Relaxed structures from a DFT study of C on Si's site next to a vacancy of N in Si3N4 (P63/m)

They can include metastable forms and reference structures, such as a clean host or a free molecule. Learned potentials proposed many of the starting structures, and made any amorphous part.

A periodic cell (CN95Si71, charge +3), relaxed in HSE06:
167
Lattice="0 -13.1593 0 11.3963 -6.5797 0 -3.7988 6.5797 11.6104" pbc="T T T"
N 8.613 -15.329 0.727
Si 5.395 -14.685 0.731
Si 10.015 -14.316 0.716
N 1.386 -11.181 0.72
N 8.995 -11.181 0.736
Si -0.202 -10.486 0.692
N -0.005 -8.772 0.71
N 4.823 -8.774 0.737
Si 1.581 -8.101 0.711
Si 9.177 -8.083 0.733
Si 6.208 -7.748 0.74
N 1.396 -6.379 0.727
N 8.983 -6.368 0.717
N 5.159 -4.579 0.716
Si 3.565 -3.89 0.72
N 1.045 -2.197 0.716
N 3.8 -2.181 0.734
Si 2.427 -1.144 0.717
N 5.244 -12.947 0.762
Si 7.43 -10.51 0.84
N 7.594 -8.783 0.924
Si 3.975 -9.27 2.149
Si 8.978 -5.382 2.132
N 10.393 -17.57 2.156
Si 7.815 -15.809 2.177
N 6.212 -15.163 2.186
N 2.389 -13.362 2.176
N 9.971 -13.368 2.183
Si 5.171 -12.051 2.225
Si 9.789 -11.664 2.163
Si 2.214 -11.641 2.168
N 3.831 -10.974 2.193
N 2.417 -8.555 2.17
N 10.097 -8.518 2.159
N 6.124 -6.729 2.163
Si 1.368 -5.455 2.183
Si 6.002 -4.97 2.151
N -0.03 -4.409 2.224
N 2.747 -4.401 2.178
N 7.6 -4.37 2.189
Si 0.277 -2.725 2.15
N 6.735 -11.14 2.419
N 8.615 -15.326 3.63
Si 5.368 -14.735 3.632
Si 10.02 -14.325 3.627
N 5.151 -13.022 3.63
N 1.388 -11.186 3.624
C 7.421 -11.165 3.629
N 8.789 -11.23 3.628
Si -0.201 -10.489 3.616
N -0.002 -8.779 3.621
N 4.767 -8.726 3.63
Si 1.584 -8.114 3.631
Si 9.81 -7.801 3.624
Si 5.649 -7.33 3.632
N 1.416 -6.391 3.638
N 9.041 -6.339 3.62
N 5.135 -4.658 3.635
Si 3.542 -3.923 3.641
N 3.774 -2.222 3.636
N 0.989 -2.142 3.629
Si 2.43 -1.14 3.63
N 6.736 -11.141 4.841
Si 5.172 -12.051 5.033
N -0.029 -4.409 5.04
Si 2.215 -11.641 5.081
N 3.832 -10.974 5.06
Si 3.976 -9.271 5.111
N 2.418 -8.553 5.089
N -1.425 -6.787 5.07
N 6.122 -6.728 5.101
Si 1.369 -5.453 5.094
Si 8.976 -5.382 5.108
Si -1.607 -5.084 5.094
Si 5.999 -4.97 5.119
N 2.747 -4.398 5.106
N 7.598 -4.369 5.07
Si 0.276 -2.724 5.106
Si 7.814 -2.649 5.082
N 6.209 -2.005 5.079
N -1.301 -1.938 5.091
N 2.391 -0.203 5.084
N -1.005 2.168 5.074
N 7.593 -8.784 6.336
Si 7.431 -10.511 6.42
N 8.61 -15.327 6.533
N 5.245 -12.949 6.497
N 1.388 -11.182 6.528
N 8.998 -11.178 6.52
Si -0.201 -10.486 6.533
N -0.004 -8.772 6.523
N 4.826 -8.778 6.522
Si 1.583 -8.099 6.549
Si 9.176 -8.084 6.517
Si -1.382 -7.735 6.537
Si 6.208 -7.749 6.523
N 8.976 -6.37 6.521
N 1.044 -2.195 6.542
N 3.799 -2.18 6.546
Si 5.393 -1.526 6.535
Si 2.427 -1.143 6.544
N 1.402 -6.375 6.552
N 5.154 -4.581 6.555
Si 3.562 -3.889 6.57
N 6.596 -10.973 7.881
Si 5.191 -11.999 7.95
N 3.807 -10.969 7.97
Si 4.007 -9.256 7.992
N 2.43 -8.544 7.99
N -1.408 -6.782 7.979
N 6.193 -6.793 7.962
Si 1.384 -5.423 8.01
Si -1.578 -5.064 7.988
Si 5.998 -5.06 7.995
N 0.003 -4.383 7.977
N 2.776 -4.392 8.031
N 7.589 -4.387 7.981
Si 0.209 -2.671 7.988
Si 7.803 -2.671 7.986
N -1.385 -1.968 7.955
N 6.218 -1.971 7.988
N 2.396 -0.203 7.993
Si -2.424 1.159 7.99
Si 2.213 1.52 7.987
N -1.017 2.169 7.975
Si 7.388 -10.486 9.378
N 0.001 -8.771 9.431
N 4.822 -8.759 9.433
N 7.597 -8.772 9.377
Si 1.592 -8.093 9.445
Si -1.38 -7.733 9.432
Si 6.217 -7.735 9.425
N -2.426 -4.606 9.419
N 1.012 -2.166 9.437
Si -2.209 -1.517 9.421
Si 5.39 -1.512 9.437
Si 2.417 -1.15 9.446
N -2.396 0.204 9.432
N 5.222 0.214 9.406
N 1.373 1.963 9.434
Si -0.21 2.673 9.431
N -2.787 4.411 9.434
N 1.423 -6.365 9.465
N 5.163 -4.62 9.45
Si 3.586 -3.903 9.495
N 3.798 -2.187 9.494
N 6.585 -10.985 10.846
Si 5.179 -11.997 10.855
N 3.797 -10.967 10.889
Si 4.008 -9.251 10.884
N 2.428 -8.547 10.893
N -1.409 -6.78 10.881
N 6.191 -6.786 10.88
Si 1.39 -5.418 10.918
Si -1.589 -5.058 10.873
Si 6.018 -5.067 10.88
N 0.005 -4.387 10.893
N 7.598 -4.385 10.898
Si 0.206 -2.675 10.878
Si 7.807 -2.672 10.879
N -1.375 -1.968 10.876
N 6.211 -1.968 10.904
N 2.399 -0.213 10.913
Si -2.418 1.152 10.883
Si 2.205 1.521 10.884
N -1.023 2.175 10.882
N 2.792 -4.387 10.991

A periodic cell (CN95Si71, charge +1), relaxed in HSE06:
167
Lattice="0 -13.1593 0 11.3963 -6.5797 0 -3.7988 6.5797 11.6104" pbc="T T T"
N 8.619 -15.33 0.726
Si 5.385 -14.687 0.733
Si 10.023 -14.317 0.722
N 1.391 -11.176 0.723
N 8.98 -11.212 0.725
Si -0.199 -10.482 0.705
N 0.014 -8.766 0.725
N 4.831 -8.763 0.722
Si 1.608 -8.09 0.733
Si 9.165 -8.1 0.742
Si 6.215 -7.729 0.735
N 1.392 -6.367 0.735
N 9.009 -6.376 0.717
N 5.165 -4.621 0.734
Si 3.581 -3.911 0.733
N 3.786 -2.191 0.731
Si 2.401 -1.152 0.736
N 5.234 -12.948 0.757
Si 7.425 -10.518 0.821
N 7.574 -8.801 0.842
N 0.973 -2.151 0.751
N 10.394 -17.557 2.16
Si 7.811 -15.832 2.178
N 6.217 -15.146 2.181
N 2.4 -13.351 2.179
N 9.976 -13.366 2.185
Si 5.166 -12.045 2.225
Si 9.788 -11.656 2.159
Si 2.234 -11.624 2.172
N 3.845 -10.951 2.185
Si 4.063 -9.228 2.197
N 9.923 -8.584 2.215
N 2.47 -8.527 2.188
N 6.234 -6.783 2.179
Si 1.353 -5.418 2.186
Si 8.986 -5.41 2.166
Si 6.011 -5.063 2.185
N -0.047 -4.374 2.221
N 2.756 -4.405 2.181
N 7.6 -4.381 2.174
Si 0.15 -2.645 2.2
N 6.737 -11.15 2.412
N 8.618 -15.33 3.631
Si 5.365 -14.738 3.63
Si 10.028 -14.328 3.628
N 5.151 -13.019 3.628
N 1.406 -11.168 3.625
C 7.418 -11.172 3.628
N 8.784 -11.249 3.628
Si -0.194 -10.489 3.619
N 0.019 -8.771 3.622
N 4.965 -8.775 3.626
Si 1.608 -8.089 3.629
Si 9.002 -8.07 3.626
Si 6.429 -7.751 3.628
N 1.384 -6.368 3.635
N 9.036 -6.332 3.623
N 5.161 -4.615 3.632
Si 3.567 -3.927 3.638
N 3.768 -2.215 3.634
N 0.977 -2.136 3.629
Si 2.407 -1.147 3.63
N 6.738 -11.15 4.845
Si 5.167 -12.045 5.032
N -0.047 -4.374 5.04
N -1.472 -2.004 5.038
Si 2.235 -11.624 5.08
N 3.846 -10.951 5.066
Si 4.064 -9.228 5.056
N 2.471 -8.527 5.068
N -1.42 -6.786 5.072
N 6.234 -6.783 5.077
Si 1.354 -5.418 5.084
Si 8.986 -5.41 5.079
Si -1.608 -5.077 5.096
Si 6.01 -5.063 5.079
N 2.756 -4.404 5.097
N 7.599 -4.38 5.086
Si 7.81 -2.672 5.084
Si 0.15 -2.645 5.058
N 6.216 -1.988 5.081
N 2.401 -0.192 5.08
N -1.002 2.181 5.076
Si 7.426 -10.519 6.435
N 7.575 -8.802 6.416
N 8.615 -15.327 6.537
N 5.236 -12.949 6.499
N 1.395 -11.176 6.528
N 8.981 -11.21 6.53
Si -0.197 -10.482 6.527
N 0.016 -8.765 6.516
N 4.835 -8.765 6.529
Si 1.61 -8.089 6.523
Si 9.166 -8.1 6.512
Si -1.373 -7.738 6.535
Si 6.216 -7.729 6.519
N 1.395 -6.365 6.536
N 9.006 -6.377 6.527
N 5.16 -4.623 6.531
Si 3.578 -3.91 6.549
N 0.973 -2.152 6.507
N 3.784 -2.191 6.541
Si 5.383 -1.529 6.529
Si 2.4 -1.152 6.525
N 6.591 -10.988 7.897
Si 5.184 -12.005 7.956
N 3.805 -10.97 7.974
Si 4.012 -9.255 7.978
N 2.435 -8.536 7.981
N -1.403 -6.79 7.985
N 6.199 -6.791 7.975
Si 1.38 -5.424 7.997
Si -1.58 -5.071 7.99
Si 6.003 -5.065 7.981
N -0.001 -4.385 7.973
N 2.777 -4.399 8.016
N 7.594 -4.388 7.988
Si 0.194 -2.667 7.972
Si 7.804 -2.672 7.988
N -1.4 -1.98 7.966
N 6.213 -1.975 7.983
N 2.388 -0.208 7.981
Si -2.417 1.155 7.98
Si 2.213 1.518 7.985
N -1.012 2.175 7.976
Si 7.386 -10.49 9.387
N 0.002 -8.773 9.431
N 4.818 -8.76 9.431
N 7.596 -8.777 9.399
Si 1.593 -8.096 9.436
Si -1.382 -7.738 9.44
Si 6.217 -7.739 9.427
N -2.428 -4.616 9.424
N 5.164 -4.623 9.44
N 1.006 -2.172 9.425
Si -2.212 -1.516 9.429
Si 5.382 -1.518 9.436
Si 2.41 -1.155 9.434
N -2.39 0.207 9.434
N 5.219 0.209 9.413
N 1.376 1.965 9.437
Si -0.208 2.671 9.434
N -2.794 4.412 9.446
N 1.416 -6.368 9.454
Si 3.584 -3.909 9.48
N 3.791 -2.194 9.471
Si 5.183 -12.005 10.871
N 3.8 -10.969 10.885
N 6.588 -10.983 10.856
Si 4.01 -9.254 10.885
N 2.424 -8.549 10.89
N -1.412 -6.787 10.891
N 6.196 -6.791 10.881
Si 1.383 -5.424 10.911
Si -1.59 -5.063 10.88
Si 6.016 -5.071 10.874
N 0.002 -4.389 10.885
N 7.596 -4.384 10.899
Si 0.209 -2.674 10.883
Si 7.791 -2.666 10.897
N -1.37 -1.96 10.884
N 6.195 -1.982 10.898
N 2.4 -0.212 10.89
Si -2.419 1.155 10.887
Si 2.209 1.516 10.892
N -1.021 2.177 10.886
N 2.789 -4.406 10.971

A periodic cell (CN95Si71, net moment 1 μB), relaxed in HSE06:
167
Lattice="0 -13.1593 0 11.3963 -6.5797 0 -3.7988 6.5797 11.6104" pbc="T T T"
N 8.62 -15.33 0.725
Si 5.38 -14.684 0.73
Si 10.029 -14.318 0.724
N 5.216 -12.955 0.745
N 1.394 -11.18 0.721
N 8.971 -11.205 0.734
Si -0.194 -10.484 0.704
N 0.02 -8.77 0.719
N 4.829 -8.756 0.718
Si 1.613 -8.094 0.734
Si 9.165 -8.097 0.741
Si 6.217 -7.726 0.734
N 1.398 -6.37 0.733
N 9.014 -6.37 0.717
N 5.165 -4.621 0.734
Si 3.579 -3.913 0.734
N 3.783 -2.195 0.729
Si 2.398 -1.154 0.735
Si 7.402 -10.51 0.838
N 7.578 -8.787 0.825
N 0.972 -2.155 0.75
N 10.398 -17.556 2.16
Si 7.81 -15.827 2.178
N 6.214 -15.146 2.178
N 2.391 -13.356 2.178
N 9.994 -13.374 2.178
Si 5.21 -12.034 2.218
Si 9.763 -11.656 2.192
Si 2.244 -11.627 2.17
N 3.85 -10.96 2.18
Si 4.073 -9.241 2.196
N 9.925 -8.574 2.214
N 2.475 -8.534 2.187
N 6.234 -6.782 2.178
Si 1.346 -5.418 2.185
Si 8.99 -5.408 2.168
Si 6.013 -5.064 2.186
N -0.049 -4.381 2.212
N 2.757 -4.409 2.181
N 7.601 -4.378 2.174
Si 0.143 -2.655 2.2
N 6.706 -11.118 2.361
N 8.618 -15.329 3.631
Si 5.366 -14.722 3.63
Si 10.031 -14.323 3.628
N 5.162 -13.011 3.628
N 8.823 -11.255 3.628
N 1.41 -11.172 3.624
C 7.406 -10.949 3.628
Si -0.187 -10.489 3.618
N 0.023 -8.774 3.623
N 4.965 -8.768 3.626
Si 1.614 -8.093 3.628
Si 8.99 -8.078 3.626
Si 6.442 -7.759 3.628
N 1.391 -6.371 3.634
N 9.042 -6.33 3.623
N 5.163 -4.615 3.633
Si 3.568 -3.926 3.638
N 3.77 -2.214 3.633
N 0.976 -2.145 3.628
Si 2.402 -1.151 3.628
N 6.707 -11.119 4.895
Si 5.211 -12.035 5.037
N -0.049 -4.381 5.046
N -1.471 -1.994 5.039
Si 2.246 -11.627 5.077
N 3.851 -10.96 5.07
Si 4.074 -9.241 5.055
N 2.476 -8.533 5.068
N -1.402 -6.795 5.079
N 6.234 -6.781 5.078
Si 1.346 -5.418 5.083
Si 8.989 -5.408 5.077
Si -1.633 -5.077 5.063
Si 6.012 -5.064 5.08
N 2.757 -4.408 5.096
N 7.6 -4.378 5.087
Si 0.143 -2.656 5.056
Si 7.809 -2.668 5.083
N 6.213 -1.987 5.082
N 2.392 -0.197 5.078
N -0.999 2.182 5.075
Si 7.404 -10.511 6.418
N 7.578 -8.787 6.432
N 8.617 -15.329 6.537
N 5.217 -12.955 6.511
N 1.397 -11.18 6.526
N 8.973 -11.204 6.521
Si -0.192 -10.484 6.526
N 0.021 -8.77 6.522
N 4.832 -8.756 6.532
Si 1.614 -8.092 6.521
Si 9.166 -8.097 6.512
Si -1.367 -7.739 6.532
Si 6.218 -7.726 6.521
N 1.4 -6.368 6.536
N 9.01 -6.371 6.527
N 5.161 -4.623 6.534
Si 3.577 -3.913 6.548
N 0.972 -2.155 6.505
N 3.781 -2.195 6.541
Si 5.378 -1.525 6.53
Si 2.397 -1.154 6.522
N 6.587 -10.982 7.903
Si 5.186 -12.004 7.957
N 3.804 -10.968 7.979
Si 4.015 -9.254 7.978
N 2.436 -8.538 7.982
N -1.403 -6.79 7.984
N 6.197 -6.787 7.979
Si 1.378 -5.425 7.994
Si -1.589 -5.067 7.972
Si 6.002 -5.062 7.987
N -0.003 -4.386 7.972
N 2.777 -4.401 8.015
N 7.594 -4.386 7.989
Si 0.193 -2.67 7.969
Si 7.803 -2.671 7.987
N -1.396 -1.975 7.967
N 6.213 -1.976 7.984
N 2.383 -0.209 7.979
Si -2.417 1.156 7.98
Si 2.214 1.517 7.983
N -1.011 2.175 7.976
Si 7.385 -10.49 9.383
N 0 -8.772 9.432
N 4.818 -8.756 9.433
N 7.596 -8.775 9.402
Si 1.592 -8.096 9.435
Si -1.384 -7.736 9.438
Si 6.218 -7.735 9.43
N -2.428 -4.616 9.418
N 5.163 -4.62 9.446
N 1.007 -2.173 9.422
Si -2.211 -1.517 9.428
Si 5.381 -1.517 9.436
Si 2.41 -1.155 9.433
N -2.39 0.208 9.433
N 5.218 0.21 9.416
N 1.375 1.966 9.436
Si -0.209 2.672 9.434
N -2.793 4.411 9.445
N 1.415 -6.369 9.45
Si 3.581 -3.909 9.483
N 3.79 -2.193 9.465
Si 5.186 -12.003 10.872
N 3.801 -10.967 10.884
N 6.59 -10.982 10.855
Si 4.01 -9.252 10.886
N 2.422 -8.552 10.889
N -1.417 -6.788 10.889
N 6.197 -6.79 10.883
Si 1.383 -5.424 10.909
Si -1.59 -5.063 10.875
Si 6.006 -5.067 10.892
N 0.001 -4.389 10.879
N 7.593 -4.385 10.897
Si 0.212 -2.674 10.882
Si 7.79 -2.668 10.897
N -1.368 -1.96 10.881
N 6.198 -1.976 10.896
N 2.396 -0.208 10.886
Si -2.423 1.154 10.888
Si 2.21 1.518 10.891
N -1.022 2.175 10.885
N 2.784 -4.401 10.964

A periodic cell (CN95Si71, charge +3), relaxed in DD-r2SCAN (24.8% exact exchange):
167
Lattice="0 -13.1054 0 11.3496 -6.5527 0 -3.7832 6.5527 11.5686" pbc="T T T"
N 8.577 -15.269 0.723
Si 5.372 -14.624 0.726
Si 9.973 -14.261 0.712
N 1.381 -11.139 0.716
N 8.961 -11.138 0.732
Si -0.199 -10.446 0.689
N -0.004 -8.739 0.707
N 4.802 -8.741 0.732
Si 1.575 -8.067 0.708
Si 9.14 -8.048 0.729
Si 6.181 -7.72 0.736
N 1.392 -6.353 0.723
N 8.947 -6.341 0.713
N 5.141 -4.565 0.713
Si 3.554 -3.877 0.716
N 1.038 -2.191 0.713
N 3.785 -2.174 0.73
Si 2.416 -1.144 0.713
N 5.221 -12.894 0.757
Si 7.403 -10.468 0.834
N 7.564 -8.748 0.92
N 10.351 -17.499 2.148
Si 3.959 -9.237 2.139
Si 8.94 -5.36 2.123
Si 5.978 -4.954 2.143
Si 0.274 -2.715 2.143
Si 7.781 -15.745 2.168
N 6.186 -15.099 2.177
N 2.379 -13.312 2.167
N 9.93 -13.316 2.174
Si 5.151 -12.002 2.215
Si 2.204 -11.599 2.159
Si 9.751 -11.619 2.153
N 3.815 -10.933 2.183
N 2.407 -8.521 2.162
N 10.054 -8.482 2.153
N 6.098 -6.706 2.157
Si 1.366 -5.432 2.173
N -0.028 -4.393 2.213
N 2.74 -4.385 2.169
N 7.568 -4.353 2.179
N 6.708 -11.094 2.407
N 8.578 -15.266 3.615
Si 5.346 -14.673 3.618
Si 9.978 -14.27 3.612
N 5.131 -12.968 3.615
N 8.758 -11.182 3.614
N 1.384 -11.144 3.61
C 7.392 -11.119 3.615
Si -0.198 -10.448 3.602
N -0.002 -8.744 3.606
N 4.751 -8.7 3.615
Si 1.577 -8.081 3.616
Si 9.752 -7.774 3.61
Si 5.638 -7.318 3.617
N 1.41 -6.365 3.623
N 8.996 -6.314 3.606
N 5.12 -4.631 3.621
Si 3.532 -3.907 3.627
N 3.761 -2.213 3.622
N 0.991 -2.145 3.614
Si 2.42 -1.141 3.615
N 6.709 -11.095 4.824
Si 5.152 -12.003 5.014
N 3.816 -10.933 5.042
N -1.42 -6.763 5.05
N -0.027 -4.392 5.022
Si 2.206 -11.599 5.061
Si 3.959 -9.237 5.091
N 2.409 -8.52 5.068
N 6.096 -6.706 5.079
Si 1.367 -5.431 5.074
Si 8.939 -5.36 5.088
Si -1.598 -5.066 5.075
Si 5.975 -4.954 5.097
N 2.74 -4.382 5.086
N 7.566 -4.352 5.051
Si 0.274 -2.714 5.085
Si 7.78 -2.639 5.063
N 6.184 -1.994 5.06
N -1.297 -1.929 5.068
N 2.381 -0.208 5.064
N -1 2.157 5.054
N 7.562 -8.749 6.311
Si 7.404 -10.469 6.397
N 8.574 -15.267 6.508
N 5.223 -12.895 6.473
N 1.384 -11.14 6.503
N 8.963 -11.135 6.496
Si -0.198 -10.445 6.508
N -0.003 -8.738 6.497
N 4.805 -8.745 6.497
Si 1.577 -8.065 6.523
Si 9.139 -8.049 6.491
Si -1.377 -7.708 6.511
Si 6.181 -7.721 6.497
N 1.397 -6.348 6.526
N 8.939 -6.344 6.496
N 5.136 -4.566 6.529
Si 3.551 -3.876 6.544
N 1.037 -2.189 6.516
N 3.784 -2.174 6.521
Si 5.371 -1.519 6.511
Si 2.416 -1.143 6.519
Si 5.172 -11.949 7.921
N 3.791 -10.926 7.94
N 6.571 -10.928 7.852
N -1.401 -6.759 7.948
N 6.168 -6.77 7.931
N 0.003 -4.367 7.947
N -1.381 -1.961 7.925
N -1.011 2.159 7.945
Si 3.989 -9.22 7.962
N 2.418 -8.51 7.959
Si 1.38 -5.401 7.979
Si -1.57 -5.047 7.958
Si 5.975 -5.044 7.964
N 2.767 -4.375 8
N 7.559 -4.371 7.951
Si 0.206 -2.662 7.958
Si 7.769 -2.661 7.956
N 6.191 -1.964 7.958
N 2.387 -0.207 7.962
Si -2.412 1.154 7.96
Si 2.205 1.509 7.957
Si 7.361 -10.446 9.343
N 7.566 -8.738 9.342
N 0.002 -8.737 9.396
N 4.801 -8.726 9.398
Si 1.585 -8.06 9.409
Si -1.375 -7.706 9.397
Si 6.19 -7.707 9.39
N 1.418 -6.338 9.429
N -2.413 -4.591 9.384
N 5.145 -4.604 9.414
N 1.007 -2.16 9.401
Si -2.201 -1.51 9.386
Si 5.367 -1.505 9.402
Si 2.406 -1.149 9.411
N -2.385 0.204 9.397
N 5.201 0.214 9.372
N 1.37 1.952 9.399
Si -0.206 2.659 9.396
N -2.777 4.39 9.399
Si 3.574 -3.889 9.458
N 3.783 -2.18 9.458
Si 5.16 -11.948 10.814
N 3.782 -10.924 10.848
N 6.56 -10.94 10.806
Si 3.99 -9.214 10.843
N -1.403 -6.757 10.841
N 6.167 -6.763 10.84
Si 5.995 -5.05 10.839
Si -1.582 -5.042 10.833
Si 0.203 -2.666 10.837
Si 7.773 -2.663 10.839
N -1.371 -1.962 10.836
Si -2.406 1.148 10.843
Si 2.198 1.51 10.843
N -1.016 2.165 10.842
N 2.416 -8.513 10.852
Si 1.386 -5.396 10.877
N 0.005 -4.371 10.853
N 2.783 -4.369 10.949
N 7.567 -4.37 10.857
N 6.184 -1.961 10.864
N 2.39 -0.216 10.872

A periodic cell (CN95Si71, charge +1), relaxed in DD-r2SCAN (24.8% exact exchange):
167
Lattice="0 -13.1054 0 11.3496 -6.5527 0 -3.7832 6.5527 11.5686" pbc="T T T"
N 8.582 -15.271 0.723
Si 5.363 -14.627 0.729
Si 9.981 -14.263 0.719
N 8.946 -11.168 0.722
N 1.389 -11.133 0.72
Si -0.195 -10.441 0.703
N 0.015 -8.732 0.722
N 4.811 -8.731 0.719
Si 1.601 -8.057 0.73
Si 9.128 -8.066 0.738
Si 6.189 -7.702 0.732
N 1.387 -6.341 0.732
N 8.973 -6.35 0.714
N 5.147 -4.606 0.731
Si 3.57 -3.897 0.729
N 3.772 -2.184 0.728
N 0.969 -2.146 0.748
Si 2.391 -1.152 0.732
N 5.213 -12.895 0.754
Si 7.398 -10.476 0.816
N 7.544 -8.767 0.834
N 10.354 -17.486 2.153
Si 7.777 -15.769 2.17
N 6.191 -15.085 2.173
N 2.391 -13.301 2.171
N 9.936 -13.315 2.176
Si 5.147 -11.996 2.216
Si 2.226 -11.581 2.164
Si 9.75 -11.613 2.15
N 3.83 -10.909 2.177
Si 4.045 -9.193 2.188
N 2.459 -8.494 2.18
N 9.882 -8.549 2.206
N 6.209 -6.761 2.17
Si 1.351 -5.396 2.178
Si 8.953 -5.388 2.158
Si 5.989 -5.048 2.176
N -0.046 -4.358 2.212
N 2.748 -4.388 2.172
N 7.57 -4.365 2.166
Si 0.148 -2.636 2.191
N 6.712 -11.103 2.401
N 8.581 -15.271 3.617
Si 5.343 -14.676 3.617
Si 9.986 -14.273 3.615
N 5.131 -12.965 3.615
N 8.752 -11.204 3.614
N 1.403 -11.126 3.612
C 7.391 -11.126 3.615
Si -0.189 -10.448 3.606
N 0.02 -8.737 3.609
N 4.944 -8.745 3.613
Si 1.602 -8.055 3.615
Si 8.968 -8.037 3.613
Si 6.401 -7.724 3.614
N 1.38 -6.341 3.621
N 9 -6.307 3.61
N 5.143 -4.601 3.619
Si 3.556 -3.913 3.624
N 3.754 -2.208 3.62
N 0.972 -2.131 3.616
Si 2.396 -1.147 3.616
N 6.712 -11.104 4.829
Si 5.148 -11.996 5.014
N 3.831 -10.909 5.048
Si 4.046 -9.193 5.038
N 2.46 -8.493 5.049
N -0.045 -4.359 5.022
Si 0.148 -2.637 5.04
N -1.467 -1.996 5.021
Si 2.227 -11.581 5.062
N -1.414 -6.762 5.053
N 6.209 -6.76 5.059
Si 1.351 -5.395 5.065
Si 8.952 -5.388 5.06
Si -1.599 -5.06 5.078
Si 5.987 -5.048 5.061
N 2.747 -4.386 5.078
N 7.569 -4.365 5.067
Si 7.776 -2.663 5.065
N 6.189 -1.981 5.062
N 2.392 -0.196 5.061
N -0.996 2.172 5.057
Si 7.399 -10.476 6.414
N 7.545 -8.767 6.397
N 8.579 -15.268 6.512
N 5.214 -12.896 6.476
N 8.947 -11.167 6.507
N 1.392 -11.133 6.504
Si -0.192 -10.441 6.503
N 0.017 -8.731 6.492
N 4.814 -8.733 6.505
Si 1.603 -8.056 6.499
Si 9.129 -8.066 6.489
Si -1.368 -7.71 6.511
Si 6.19 -7.702 6.496
N 8.97 -6.351 6.503
N 1.39 -6.339 6.512
N 5.142 -4.607 6.507
Si 3.567 -3.897 6.525
N 3.77 -2.184 6.517
N 0.969 -2.147 6.484
Si 5.361 -1.522 6.505
Si 2.389 -1.151 6.501
Si 5.166 -11.956 7.928
N 3.79 -10.927 7.945
N 6.567 -10.944 7.869
Si 3.994 -9.219 7.949
N 6.174 -6.768 7.947
N 0 -4.369 7.944
Si 0.192 -2.658 7.943
N -1.395 -1.972 7.938
N -1.005 2.166 7.947
N 2.424 -8.503 7.952
N -1.396 -6.767 7.956
Si 1.377 -5.402 7.968
Si -1.572 -5.055 7.961
Si 5.981 -5.048 7.952
N 2.768 -4.382 7.986
N 7.564 -4.372 7.959
Si 7.77 -2.663 7.959
N 6.187 -1.968 7.954
N 2.379 -0.212 7.952
Si -2.404 1.15 7.951
Si 2.205 1.507 7.956
Si 7.359 -10.449 9.354
N 0.003 -8.739 9.397
N 4.798 -8.727 9.397
N 7.566 -8.743 9.366
Si 1.586 -8.062 9.402
Si -1.377 -7.711 9.406
Si 6.19 -7.711 9.393
N 1.411 -6.342 9.419
N -2.415 -4.6 9.39
N 5.146 -4.606 9.406
Si 3.573 -3.895 9.445
N 1.002 -2.167 9.39
N 3.776 -2.187 9.435
Si -2.203 -1.51 9.395
Si 5.36 -1.512 9.402
Si 2.4 -1.154 9.4
N -2.379 0.206 9.4
N 5.199 0.208 9.379
N 1.373 1.954 9.403
Si -0.204 2.657 9.399
N -2.783 4.39 9.411
Si 5.165 -11.956 10.832
N 3.786 -10.926 10.845
N 6.564 -10.939 10.817
Si 3.992 -9.218 10.846
N 6.171 -6.768 10.841
Si 5.993 -5.055 10.835
Si -1.582 -5.047 10.841
N 0.003 -4.373 10.846
Si 0.207 -2.665 10.843
N -1.365 -1.953 10.844
Si -2.406 1.15 10.847
N -1.014 2.167 10.847
N 2.413 -8.515 10.851
N -1.405 -6.763 10.851
Si 1.38 -5.402 10.871
N 2.78 -4.389 10.931
N 7.566 -4.368 10.859
Si 7.758 -2.657 10.857
N 6.169 -1.974 10.858
N 2.391 -0.215 10.85
Si 2.202 1.505 10.852
